Relaxed point defects in Ba5Sn4O13 (P4/mmm)

Each is one defect in a periodic cell, named by the atoms that it adds and removes. Nearby atoms may have rearranged, and its site needn't be the most stable one. Unless it was free, the lattice is the bulk crystal's, which may come from another functional.

O in place of one Sn atom (Ba80O209Sn63, charge -1, atomic moments summing to 0.9 μB), loosely relaxed in r2SCAN:
352
Lattice="8.2783 8.2783 0 -8.2783 8.2783 0 0 0 38.1086" pbc="T T T"
Ba -2.07 2.071 1.941
Ba 2.065 2.069 1.931
Ba -6.211 6.21 1.942
Ba -2.072 6.209 1.941
Ba 2.068 6.21 1.942
Ba 6.206 6.208 1.941
Ba -2.071 10.349 1.944
Ba 2.065 10.348 1.945
O 0.001 4.141 2.048
O 4.135 4.139 2.05
O -4.139 8.279 2.049
O 8.275 8.278 2.047
O -0.005 8.277 2.054
O 4.141 8.28 2.053
O 0 12.419 2.054
O 4.136 12.417 2.053
O -2.076 2.075 4.58
O 2.056 2.068 4.551
O -2.084 6.209 4.589
O 2.069 6.222 4.583
O 6.196 6.199 4.588
O 2.048 10.347 4.599
O -2.058 10.353 4.591
O 2.069 14.479 4.584
Ba -0.013 4.145 4.712
Ba 4.139 4.147 4.716
Ba -4.142 8.273 4.716
Ba -0.006 8.284 4.724
Ba 4.128 8.278 4.721
Ba 8.268 8.274 4.711
Ba -0.009 12.413 4.725
Ba 4.132 12.419 4.722
O -0.006 2.068 6.647
Sn 2.062 2.071 6.603
O 2.057 4.139 6.634
O -6.217 8.281 6.644
O 6.202 8.278 6.647
Sn 6.204 10.348 6.647
O -4.151 10.351 6.631
O -2.071 4.14 6.669
O -4.148 6.209 6.674
Sn -2.079 6.211 6.656
O -0.008 6.211 6.655
Sn 2.061 6.207 6.65
O 4.131 6.205 6.674
Sn 6.2 6.208 6.655
O -2.084 8.28 6.662
O 2.064 8.274 6.68
Sn -2.086 10.348 6.659
O -0.015 10.346 6.699
Sn 2.062 10.349 6.664
O 4.137 10.351 6.653
O -2.08 12.417 6.683
O 2.059 12.423 6.671
O -0.008 14.492 6.657
Sn 2.061 14.491 6.65
O -2.058 2.057 8.725
O 2.077 2.078 8.662
Ba -0.036 4.165 8.734
Ba 4.147 4.161 8.75
O -2.067 6.211 8.723
O 2.048 6.154 8.726
O 6.209 6.231 8.722
O -6.229 6.255 8.726
Ba 4.135 8.287 8.744
Ba 8.243 8.255 8.735
O -2.159 10.337 8.739
O 2.093 10.352 8.714
Ba 4.136 12.411 8.745
Ba -4.132 8.26 8.753
Ba -0.012 8.282 8.753
Ba -0.012 12.415 8.752
Sn 2.041 2.074 10.665
O -4.15 6.209 10.745
O 4.128 6.228 10.743
O 2.063 8.29 10.722
O -0.007 10.355 10.72
O -2.098 12.414 10.745
O 2.078 12.406 10.728
Sn -2.068 2.07 10.808
O 0.014 2.085 10.801
O -2.08 4.135 10.768
Sn -2.089 6.219 10.803
O -0.008 6.2 10.777
Sn 2.066 6.221 10.792
Sn 6.188 6.199 10.801
O -2.08 8.282 10.772
O 6.215 8.284 10.799
Sn -2.094 10.347 10.809
Sn 2.061 10.349 10.786
O 4.144 10.339 10.795
O -0.01 14.476 10.77
Sn 2.066 14.475 10.79
O 2.057 4.106 10.87
O -6.243 8.317 10.852
O -4.216 10.34 10.908
Ba -4.153 4.161 12.842
O 2.067 6.31 12.82
Ba 4.13 8.26 12.845
O 2.062 10.344 12.85
O -1.995 10.36 12.824
O 2.065 14.393 12.815
O -2.047 2.087 12.879
Ba 0.022 4.234 12.892
O -2.067 6.174 12.852
O 6.2 6.212 12.852
Ba -0.033 8.29 12.864
Ba -0.03 12.406 12.865
Ba 0.02 16.442 12.889
Ba 4.077 4.082 13.028
Ba -4.217 8.335 13.034
O 1.875 2.015 13.074
O 1.61 2.147 14.438
O 0.27 2.017 14.704
O -1.929 4.086 14.918
O 2.071 4.334 14.892
O -4.097 6.066 14.902
Sn -2.06 6.207 14.948
O -0.016 6.278 14.913
Sn 2.072 6.29 14.936
O 4.175 6.318 14.901
O -6.196 8.074 14.902
O -2.066 8.253 14.902
O 2.079 8.311 14.922
O 6.313 8.336 14.89
Sn -2.045 10.347 14.938
O -0.006 10.334 14.907
Sn 2.037 10.35 14.94
O -4.002 10.355 14.879
O 4.092 10.37 14.945
Sn 6.088 10.353 14.922
O -2.045 12.44 14.924
O 2.043 12.389 14.904
O -0.022 14.438 14.914
Sn 2.073 14.409 14.94
Sn -2.061 14.487 14.949
O -1.918 2.06 16.94
Ba -8.118 8.33 16.942
Ba -4.292 8.432 16.863
Ba -4.285 12.266 16.869
Ba 0.152 4.089 16.958
Ba -4.133 4.17 17.038
O -2.075 6.194 16.995
O 6.196 6.248 16.994
O 2.095 6.27 17.023
Ba 4.147 8.248 17.035
Ba -0.028 8.274 17.021
O -2.005 10.335 17.024
O 2.041 10.36 17.001
Ba -0.029 12.422 17.02
O 2.091 14.395 17.03
O 2.013 2.081 17.154
Sn -2.067 6.21 19.044
O 4.162 10.34 19
Sn -2.067 14.487 19.042
Sn -2.046 2.069 19.058
O -2.076 4.132 19.05
O 2.082 4.176 19.149
O -4.128 6.187 19.112
O 0.004 6.205 19.057
Sn 2.081 6.221 19.079
O 4.149 6.249 19.115
O -6.211 8.242 19.121
O -2.039 8.272 19.101
O 2.074 8.292 19.08
O 6.213 8.286 19.074
Sn -6.207 10.348 19.112
O -4.114 10.34 19.106
Sn -2.069 10.347 19.07
Sn 2.075 10.348 19.068
O 0.01 10.356 19.127
O -2.062 12.423 19.068
O 2.09 12.402 19.118
O 0.002 14.473 19.059
Sn 2.08 14.474 19.08
O -0.022 2.078 19.188
Ba -4.127 4.137 21.127
Ba -0.002 4.151 21.116
O -2.043 6.186 21.134
O 2.053 6.253 21.149
Ba -4.126 8.27 21.101
Ba 0.001 8.278 21.124
Ba 4.152 8.282 21.128
O -6.179 10.335 21.15
O 2.121 10.331 21.141
O -2.066 10.361 21.145
O 6.15 10.359 21.142
Ba -4.126 12.427 21.102
Ba 0.001 12.418 21.124
O -2.045 14.485 21.134
O 2.054 14.469 21.149
Ba -0.003 16.546 21.113
Sn -2.066 2.069 23.188
O 0.004 2.066 23.19
O -2.062 4.139 23.232
O 2.069 4.14 23.196
Sn -6.205 6.207 23.191
O -4.134 6.203 23.199
Sn -2.066 6.209 23.187
O 0.003 6.214 23.238
Sn 2.074 6.21 23.191
O 4.144 6.207 23.2
O -6.203 8.277 23.221
O -2.069 8.277 23.202
O 2.077 8.28 23.24
O 6.209 8.278 23.207
Sn -6.204 10.348 23.191
Sn -2.067 10.348 23.188
O 0.006 10.344 23.198
Sn 2.076 10.348 23.192
O -4.136 10.351 23.232
O 4.143 10.351 23.249
O -2.061 12.419 23.228
O 2.07 12.415 23.213
Sn -2.066 14.488 23.187
O 0.003 14.487 23.237
Ba -4.135 4.138 25.246
Ba 0.002 4.139 25.243
Ba -8.275 8.277 25.243
Ba -4.136 8.277 25.241
Ba 0.004 8.279 25.245
Ba 4.142 8.278 25.247
Ba -4.134 12.418 25.241
Ba 0.004 12.416 25.245
O -2.043 2.058 25.262
O 2.054 2.081 25.264
O -6.188 6.202 25.264
O -2.085 6.221 25.262
O 2.091 6.192 25.264
O 6.194 6.221 25.262
O -2.05 10.336 25.262
O 2.052 10.36 25.267
Sn -2.066 2.07 27.315
O -2.069 4.139 27.314
Sn -6.206 6.209 27.316
Sn -2.067 6.209 27.315
O 0.002 6.207 27.31
Sn 2.072 6.208 27.316
O -6.208 8.278 27.322
O -2.065 8.279 27.344
O 2.07 8.278 27.314
O 6.213 8.278 27.346
Sn -6.207 10.348 27.317
O -4.137 10.346 27.315
Sn -2.067 10.348 27.316
Sn 2.072 10.347 27.316
O 4.142 10.345 27.31
O -2.07 12.417 27.312
O 2.074 12.418 27.346
Sn -2.067 14.487 27.315
O 0.002 14.485 27.31
O 0.002 2.072 27.352
O 2.074 4.139 27.351
O -4.137 6.211 27.35
O 4.142 6.211 27.351
O 0.002 10.35 27.353
Ba -4.137 4.139 29.351
Ba 0.002 4.14 29.35
O -2.052 6.197 29.378
O 2.056 6.224 29.379
Ba -8.277 8.278 29.35
Ba -4.138 8.279 29.35
Ba 0.001 8.278 29.351
Ba 4.141 8.279 29.351
O -6.195 10.337 29.379
O 2.087 10.336 29.379
O -2.08 10.36 29.379
O 6.194 10.36 29.378
Ba -4.138 12.417 29.35
Ba 0.002 12.418 29.351
O -2.052 14.475 29.378
O 2.055 14.494 29.379
Sn -2.069 2.07 31.438
O 0.001 2.07 31.416
O -2.069 4.139 31.438
O 2.071 4.14 31.413
Sn -6.208 6.209 31.438
O -4.138 6.208 31.416
Sn -2.068 6.208 31.438
O 0.001 6.209 31.44
Sn 2.071 6.209 31.438
O 4.141 6.209 31.416
O -6.208 8.278 31.431
O -2.068 8.278 31.419
O 2.071 8.278 31.441
O 6.21 8.279 31.417
Sn -6.207 10.348 31.437
O -4.137 10.349 31.432
Sn -2.069 10.348 31.438
O 0.002 10.348 31.418
Sn 2.072 10.347 31.44
O 4.141 10.348 31.44
O -2.068 12.418 31.44
O 2.07 12.418 31.42
Sn -2.067 14.487 31.438
O 0.001 14.487 31.44
Ba 0 0.002 33.359
Ba -4.139 4.141 33.36
Ba 0.003 4.136 33.359
Ba 4.139 4.141 33.359
Ba -4.137 8.276 33.359
Ba -0.001 8.28 33.36
Ba 4.142 8.275 33.36
Ba 0.003 12.415 33.36
O -2.062 2.065 33.501
O 2.068 2.075 33.5
O -6.201 6.207 33.501
O -2.074 6.214 33.501
O 2.077 6.202 33.501
O 6.204 6.215 33.501
O -2.065 10.343 33.501
O 2.065 10.354 33.502
O -0.003 4.143 36.021
O -4.14 8.278 36.022
O 0.002 8.278 36.024
O 4.135 8.281 36.023
O -4.137 12.417 36.022
O -0.001 12.418 36.023
O 4.138 12.415 36.023
O 0 16.553 36.021
Ba -2.07 2.071 36.135
Ba 2.068 2.07 36.136
Ba -6.208 6.208 36.135
Ba -2.072 6.209 36.134
Ba 2.071 6.211 36.135
Ba 6.206 6.209 36.135
Ba -2.068 10.349 36.136
Ba 2.067 10.348 36.136
Sn -0.001 0.001 38.086
O -0.003 2.07 38.088
Sn -4.14 4.139 38.09
O -2.071 4.141 38.095
Sn -0.001 4.14 38.086
O 2.068 4.142 38.087
Sn 4.138 4.14 38.087
O -4.14 6.209 38.093
O -0.002 6.21 38.093
O 4.138 6.209 38.093
O -6.21 8.277 38.089
Sn -4.141 8.279 38.087
O -2.071 8.279 38.092
Sn -0.001 8.279 38.091
O 2.068 8.279 38.099
Sn 4.138 8.279 38.09
O 6.207 8.278 38.09
O -4.139 10.348 38.089
O -0.001 10.348 38.097
O 4.137 10.348 38.096
O -2.07 12.418 38.096
Sn -0.002 12.418 38.091
O 2.068 12.417 38.095
O -0.002 14.487 38.093

O in place of one Sn atom (Ba80O209Sn63, charge -3, atomic moments summing to 0.9 μB), loosely relaxed in r2SCAN:
352
Lattice="8.2783 8.2783 0 -8.2783 8.2783 0 0 0 38.1086" pbc="T T T"
Ba 2.067 2.066 1.941
Ba -2.072 6.205 1.944
Ba 2.068 6.206 1.942
Ba 6.206 6.205 1.945
Ba -2.072 10.346 1.943
Ba 2.067 10.344 1.94
Ba 6.207 10.345 1.942
Ba 2.067 14.486 1.944
O -0.001 4.138 2.033
O 4.136 4.136 2.034
O -4.139 8.276 2.033
O -0.002 8.275 2.031
O 4.138 8.276 2.031
O 8.275 8.275 2.034
O 0 12.415 2.032
O 4.136 12.415 2.032
O -2.068 2.069 4.542
O 2.065 2.064 4.542
O -6.214 6.216 4.547
O -2.076 6.205 4.545
O 2.064 6.202 4.543
O 6.205 6.204 4.546
O -2.081 10.348 4.545
O 2.063 10.345 4.535
Ba -0.007 4.139 4.722
Ba 4.136 4.138 4.723
Ba -4.144 8.276 4.724
Ba -0.005 8.276 4.718
Ba 4.133 8.275 4.717
Ba 8.273 8.275 4.724
Ba -0.006 12.417 4.72
Ba 4.134 12.417 4.72
O -0.007 2.068 6.616
Sn 2.064 2.068 6.615
O -2.076 4.138 6.61
O 2.062 4.138 6.611
O -4.145 6.206 6.61
Sn -2.076 6.208 6.622
O -0.007 6.208 6.605
Sn 2.064 6.208 6.62
O 4.134 6.206 6.606
Sn 6.204 6.206 6.624
O -6.213 8.278 6.623
O -2.075 8.276 6.605
O 2.064 8.278 6.595
O 6.2 8.275 6.604
O -4.144 10.348 6.617
Sn -2.074 10.346 6.622
O -0.004 10.344 6.595
Sn 2.064 10.347 6.614
O 4.131 10.346 6.592
Sn 6.201 10.345 6.618
O -2.073 12.416 6.61
O 2.062 12.415 6.595
O -0.006 14.486 6.61
Sn 2.064 14.486 6.624
O 2.064 2.077 8.659
Ba -0.02 4.152 8.738
Ba 4.145 4.152 8.749
O -2.072 6.212 8.676
O 2.063 6.241 8.667
O 6.199 6.207 8.679
Ba -0.003 8.275 8.734
Ba 4.127 8.27 8.73
O -2.041 10.346 8.668
O 2.064 10.347 8.666
O 6.163 10.342 8.661
Ba -0.005 12.418 8.738
Ba 4.127 12.419 8.735
O 2.062 14.45 8.671
Ba -4.136 8.27 8.753
Ba 8.259 8.264 8.755
O -0.052 2.079 10.658
Sn 2.061 2.073 10.702
O -2.106 4.141 10.712
O 2.06 4.177 10.662
O -4.144 6.197 10.712
O -0.011 6.214 10.724
O 4.134 6.221 10.727
O -6.221 8.252 10.659
O -2.045 8.277 10.717
O 2.057 8.284 10.722
O 6.174 8.27 10.713
O 4.115 10.336 10.708
Sn 6.18 10.336 10.749
O -4.108 10.353 10.67
O 0.008 10.35 10.712
O -2.07 12.42 10.728
O 2.069 12.408 10.725
O -0.01 14.461 10.715
Sn -2.086 6.218 10.782
Sn 2.064 6.212 10.773
Sn 6.207 6.21 10.79
Sn -2.064 10.345 10.761
Sn 2.062 10.349 10.767
Sn 2.062 14.489 10.769
O 2.06 2.092 12.645
Ba -0.051 4.003 12.812
Ba -4.137 4.176 12.838
O -2.061 6.194 12.826
O 6.183 6.191 12.835
O 2.069 6.294 12.83
Ba -0.035 8.263 12.823
Ba 4.167 8.264 12.82
O 2.069 10.336 12.839
O -1.991 10.359 12.802
O 6.118 10.351 12.792
Ba -0.015 12.456 12.837
O 2.066 14.436 12.806
Ba -4.202 12.267 12.901
Ba 0.159 0.172 13.019
Ba -4.297 8.437 13.008
O 1.834 4.284 14.55
O -0.188 2.076 14.918
O -2.115 4.164 14.925
O 4.11 6.093 14.927
O -4.12 6.17 14.92
Sn -2.066 6.21 14.916
O 0.017 6.235 14.919
Sn 2.073 6.332 14.915
O -6.203 8.131 14.932
O 6.08 8.243 14.913
O -1.994 8.256 14.911
O -3.94 10.333 14.919
Sn -1.989 10.348 14.918
O 0.036 10.33 14.923
Sn 6.143 10.347 14.914
Sn 2.076 10.374 14.92
O 4.118 10.382 14.924
O -1.984 12.431 14.939
O 2.054 12.416 14.908
Sn -2.077 14.477 14.917
O -0.024 14.474 14.925
Sn 2.069 14.455 14.92
O 2.12 8.331 14.981
O 2.362 3.28 15.28
Ba 0.154 0.153 16.828
Ba -4.288 8.435 16.828
Ba 0.062 3.978 16.9
Ba -4.118 4.172 16.994
O 2.075 6.098 16.98
O -2.051 6.214 17.003
O 6.193 6.209 17.011
Ba -0.033 8.26 17.005
Ba 4.184 8.267 17.012
O -1.979 10.332 17.048
O 6.137 10.325 17.044
O 2.072 10.384 17.007
Ba -4.099 12.301 17.015
Ba 0.002 12.45 16.999
O 2.073 14.41 17.042
O -6.216 10.31 17.231
Sn -2.065 6.204 19.042
O 2.079 8.261 19.046
O -2.07 4.136 19.092
Sn -6.2 6.201 19.079
O -4.126 6.179 19.137
O 0.009 6.211 19.108
Sn 2.074 6.186 19.056
O 4.145 6.206 19.11
Sn -2.044 10.332 19.09
O 0.025 10.331 19.144
Sn 2.078 10.34 19.069
O 4.131 10.333 19.137
Sn 6.206 10.339 19.084
O -2.036 12.415 19.12
Sn -2.053 14.489 19.057
O 0.004 14.464 19.138
O -0.032 2.069 19.197
O 2.081 4.154 19.226
O -6.198 8.239 19.2
O -2.031 8.264 19.154
O 6.183 8.269 19.157
Sn -6.202 10.335 19.168
O -4.09 10.349 19.197
O 2.075 12.402 19.159
Ba -4.134 4.134 21.118
Ba -0.012 4.145 21.111
Ba -4.119 8.255 21.107
Ba 0.012 8.261 21.12
Ba 4.139 8.266 21.121
Ba -4.117 12.421 21.124
Ba 0.011 12.411 21.123
Ba -0.005 16.537 21.11
O -2.055 6.18 21.16
O 2.076 6.262 21.167
O -6.202 10.323 21.203
O 2.078 10.297 21.168
O -2.026 10.356 21.18
O 6.174 10.365 21.177
O -2.073 14.465 21.165
O 2.074 14.463 21.178
O 2.075 4.134 23.235
Sn -2.065 6.201 23.203
Sn 2.073 6.202 23.206
O -2.062 8.27 23.238
O 6.21 8.272 23.238
Sn -6.205 10.341 23.229
Sn -2.062 10.34 23.213
Sn 2.074 10.338 23.212
Sn 6.21 10.341 23.211
O 2.075 12.406 23.241
Sn -2.065 14.481 23.207
Sn 2.074 14.479 23.21
O 0.002 2.064 23.251
O -2.069 4.133 23.279
O -4.134 6.202 23.254
O 0.004 6.202 23.257
O 4.144 6.202 23.258
O -6.205 8.27 23.279
O 2.073 8.271 23.29
O -4.133 10.342 23.254
O 0.008 10.341 23.268
O 4.14 10.339 23.27
O -2.064 12.412 23.278
O 0.003 14.479 23.257
O 2.071 2.081 25.301
Ba 0.001 4.137 25.256
O -2.067 6.22 25.291
O 2.072 6.183 25.292
O 6.212 6.22 25.293
Ba -4.132 8.269 25.256
Ba 0.004 8.272 25.258
Ba 4.141 8.273 25.258
O -2.069 10.326 25.295
O 6.215 10.325 25.295
O 2.072 10.361 25.298
Ba -4.135 12.415 25.258
Ba 0.005 12.411 25.258
Ba 4.141 12.411 25.257
O 2.073 14.464 25.294
Ba -0.001 16.549 25.256
O -2.067 4.135 27.349
Sn -2.068 6.205 27.335
Sn 2.071 6.204 27.336
O 2.072 8.274 27.347
Sn -6.207 10.345 27.342
Sn -2.069 10.344 27.338
Sn 2.071 10.344 27.337
Sn 6.211 10.344 27.337
O -2.068 12.414 27.35
Sn -2.068 14.484 27.337
Sn 2.071 14.483 27.337
O 0.002 2.065 27.376
O 2.071 4.135 27.388
O -4.138 6.205 27.369
O 0.002 6.204 27.369
O 4.141 6.204 27.368
O -6.207 8.275 27.351
O -2.069 8.274 27.387
O 6.21 8.274 27.387
O -4.138 10.344 27.375
O 0.001 10.344 27.372
O 4.141 10.344 27.371
O 2.071 12.414 27.389
O 0.002 14.484 27.37
O -2.07 2.08 29.404
Ba 0 4.136 29.37
O -6.207 6.219 29.404
O -2.069 6.19 29.403
O 2.072 6.221 29.404
Ba -4.139 8.274 29.37
Ba 0.002 8.274 29.37
Ba 4.139 8.274 29.37
O -6.207 10.33 29.407
O 2.071 10.327 29.404
O -2.068 10.359 29.405
Ba -4.137 12.414 29.371
Ba 0 12.413 29.37
Ba 4.141 12.413 29.37
O -2.069 14.469 29.403
Ba 0.002 16.552 29.37
O 0.001 2.065 31.445
O 2.07 4.135 31.435
O -4.138 6.204 31.447
O 0.001 6.204 31.447
O 4.14 6.204 31.449
O -2.069 8.274 31.435
O 6.209 8.274 31.435
O -4.139 10.343 31.446
O 0.001 10.343 31.447
O 4.14 10.343 31.447
O 2.07 12.413 31.434
O 0.001 14.482 31.446
O -2.069 4.135 31.459
Sn -2.069 6.204 31.458
Sn 2.07 6.205 31.459
O -6.208 8.274 31.458
O 2.07 8.274 31.463
Sn -6.208 10.343 31.461
Sn -2.069 10.344 31.459
Sn 2.07 10.343 31.459
Sn 6.209 10.344 31.459
O -2.069 12.413 31.46
Sn -2.069 14.482 31.459
Sn 2.07 14.483 31.458
Ba 0.003 4.136 33.375
Ba -4.136 8.274 33.374
Ba -0.003 8.273 33.375
Ba 4.143 8.274 33.375
Ba -4.142 12.412 33.375
Ba 0.004 12.414 33.375
Ba 4.136 12.412 33.375
Ba -0.003 16.551 33.375
O 2.069 2.071 33.518
O -2.07 6.211 33.516
O 2.07 6.198 33.517
O 6.209 6.211 33.517
O -2.069 10.337 33.517
O 6.211 10.338 33.516
O 2.069 10.352 33.517
O 2.071 14.477 33.516
O -0.001 4.136 36.014
O -4.142 8.277 36.014
O -0.002 8.275 36.013
O 4.138 8.276 36.014
O -4.141 12.413 36.014
O -0.002 12.416 36.014
O 4.138 12.415 36.013
O 0 16.554 36.015
Ba 2.068 2.067 36.148
Ba -2.071 6.206 36.147
Ba 2.068 6.205 36.146
Ba -2.072 10.345 36.148
Ba 2.068 10.346 36.147
Ba 6.208 10.345 36.147
Ba -2.071 14.484 36.147
Ba 2.068 14.485 36.147
O -0.002 2.067 38.077
O -2.071 4.137 38.075
Sn -0.002 4.136 38.083
O 2.068 4.136 38.077
Sn 4.138 4.137 38.084
O -4.141 6.206 38.075
O -0.002 6.206 38.074
O 4.137 6.206 38.074
O -6.21 8.276 38.078
Sn -4.141 8.276 38.083
O -2.072 8.276 38.075
Sn -0.002 8.276 38.082
O 2.068 8.275 38.073
Sn 4.137 8.275 38.082
O 6.207 8.276 38.075
Sn 8.277 8.276 38.084
O -4.141 10.345 38.078
O -0.002 10.345 38.074
O 4.138 10.345 38.074
O -2.071 12.415 38.076
Sn -0.002 12.415 38.083
O 2.068 12.416 38.074
Sn 4.138 12.415 38.082
O -0.002 14.485 38.076
